Relaxed structures: Pnnm PtGe2(010) on P63/mmc Ru(10-10)

4 cells of PtGe2(010) on 6 of Ru(10-10), with [10-2] along [1-210]; the film is strained by +3.9% and −1.8% in the plane and −0.7% along its normal. The learned potential PET-MAD placed the film on the substrate, for up to three pairs of terminations. DFT then relaxed up to 6 Å on each side of the interface, with the rest of the substrate held and the rest of the film rigid, and the same atoms of each slab alone.

The interface (32 Ge, 16 Pt and 60 Ru atoms), relaxed in r2SCAN+rVV10:
108
Lattice="8.0975 0 0 0 8.5338 0 0 0 35.84" pbc="T T F"
Ru 0.001 3.196 6.763
Ru 2.7 3.196 6.763
Ru 5.399 3.196 6.763
Ru 0.001 7.463 6.763
Ru 2.7 7.463 6.763
Ru 5.399 7.463 6.763
Ru 1.352 1.063 7.425
Ru 4.051 1.063 7.425
Ru 6.75 1.063 7.425
Ru 1.352 5.33 7.425
Ru 4.051 5.33 7.425
Ru 6.75 5.33 7.425
Ru 1.349 3.199 8.949
Ru 4.048 3.199 8.949
Ru 6.747 3.199 8.949
Ru 1.349 7.466 8.949
Ru 4.048 7.466 8.949
Ru 6.747 7.466 8.949
Ru 0 1.065 9.718
Ru 2.699 1.065 9.718
Ru 5.398 1.065 9.718
Ru 0 5.332 9.718
Ru 2.699 5.332 9.718
Ru 5.398 5.332 9.718
Ru 2.698 3.2 11.303
Ru 5.397 3.2 11.303
Ru 8.097 3.2 11.303
Ru 2.698 7.466 11.303
Ru 5.397 7.466 11.303
Ru 8.097 7.466 11.303
Ru 1.349 1.062 12.062
Ru 4.048 1.062 12.078
Ru 6.743 1.058 12.075
Ru 1.346 5.33 12.062
Ru 4.051 5.331 12.073
Ru 6.748 5.331 12.062
Ru 1.34 3.186 13.609
Ru 4.06 3.196 13.649
Ru 6.733 3.196 13.639
Ru 1.368 7.466 13.627
Ru 6.744 7.454 13.647
Ru 4.054 7.465 13.663
Ru 2.688 1.059 14.43
Ru 5.393 1.054 14.431
Ru 8.085 1.058 14.4
Ru 0.006 5.332 14.402
Ru 2.689 5.321 14.372
Ru 5.401 5.328 14.423
Ru 2.655 3.174 15.892
Ru 5.398 3.179 15.944
Ru 8.076 3.207 15.861
Ru 0.033 7.457 15.878
Ru 2.695 7.439 15.966
Ru 5.381 7.477 15.963
Ru 4.014 5.311 16.636
Ru 1.352 1.036 16.718
Ru 4.04 1.123 16.731
Ru 1.371 5.34 16.693
Ru 6.777 5.326 16.748
Ru 6.725 1.028 16.75
Ge 7.234 7.537 18.134
Ge 0.086 2.506 18.224
Ge 2.85 3.792 18.28
Ge 5.231 5.725 18.665
Ge 2.401 0.327 18.808
Pt 4.887 8.125 18.855
Pt 2.758 6.331 18.989
Pt 6.013 1.971 19.242
Pt 0.565 4.642 19.243
Ge 3.695 2.213 19.997
Ge 0.552 7.031 20.034
Ge 6.387 4.246 20.17
Ge 5.293 7.773 21.321
Ge 7.103 1.479 21.414
Ge 3.227 5.766 21.409
Ge 1.085 3.786 21.497
Pt 1.425 1.38 22.17
Pt 7.734 7.7 22.224
Pt 3.438 3.257 22.251
Pt 5.527 5.29 22.289
Ge 3.858 0.764 22.901
Ge 5.833 2.919 23.004
Ge 7.901 5.251 23.031
Ge 1.947 7.308 22.959
Ge 0.823 1.971 24.5
Ge 2.847 4.105 24.5
Ge 4.872 6.238 24.5
Ge 6.896 8.372 24.5
Pt 4.527 0.133 25.295
Pt 6.552 2.267 25.295
Pt 0.479 4.4 25.295
Pt 2.503 6.534 25.295
Ge 2.133 0.451 26.02
Ge 4.157 2.584 26.02
Ge 6.181 4.718 26.02
Ge 0.108 6.851 26.02
Ge 7.226 1.508 27.631
Ge 1.153 3.642 27.631
Ge 3.177 5.775 27.631
Ge 5.201 7.909 27.631
Pt 1.525 1.19 28.286
Pt 3.55 3.324 28.286
Pt 5.574 5.457 28.286
Pt 7.598 7.59 28.286
Ge 3.89 0.961 29.097
Ge 5.915 3.094 29.097
Ge 7.939 5.228 29.097
Ge 1.866 7.361 29.097

The strained slab of Pnnm PtGe2(010) alone (32 Ge and 16 Pt atoms), relaxed in r2SCAN+rVV10:
48
Lattice="8.0975 0 0 0 8.5338 0 0 0 24" pbc="T T F"
Ge 2.84 4.104 6.597
Ge 6.801 8.237 6.58
Ge 4.948 6.075 7.074
Ge 0.646 2.092 7.322
Pt 6.339 1.896 7.598
Pt 2.583 6.451 7.558
Pt 4.491 8.441 7.564
Pt 0.663 4.539 7.666
Ge 2.154 0.344 8.181
Ge 4.061 2.526 8.158
Ge 6.348 4.381 8.214
Ge 0.104 6.883 8.164
Ge 7.142 1.384 9.848
Ge 3.129 5.644 9.814
Ge 5.191 7.797 9.828
Ge 1.131 3.596 9.875
Pt 1.451 1.152 10.475
Pt 5.519 5.353 10.464
Pt 7.581 7.513 10.549
Pt 3.505 3.202 10.553
Ge 3.829 0.774 11.303
Ge 5.867 2.936 11.32
Ge 7.871 5.08 11.333
Ge 1.836 7.205 11.304
Ge 0.804 1.88 12.828
Ge 2.828 4.013 12.828
Ge 4.853 6.147 12.828
Ge 6.877 8.28 12.828
Pt 4.508 0.042 13.623
Pt 6.533 2.175 13.623
Pt 0.46 4.309 13.623
Pt 2.484 6.442 13.623
Ge 2.114 0.359 14.347
Ge 4.138 2.492 14.347
Ge 6.162 4.626 14.347
Ge 0.089 6.759 14.347
Ge 7.207 1.417 15.958
Ge 1.134 3.55 15.958
Ge 3.158 5.684 15.958
Ge 5.182 7.817 15.958
Pt 1.506 1.098 16.614
Pt 3.531 3.232 16.614
Pt 5.555 5.365 16.614
Pt 7.579 7.498 16.614
Ge 3.872 0.869 17.424
Ge 5.896 3.002 17.424
Ge 7.92 5.136 17.424
Ge 1.847 7.269 17.424
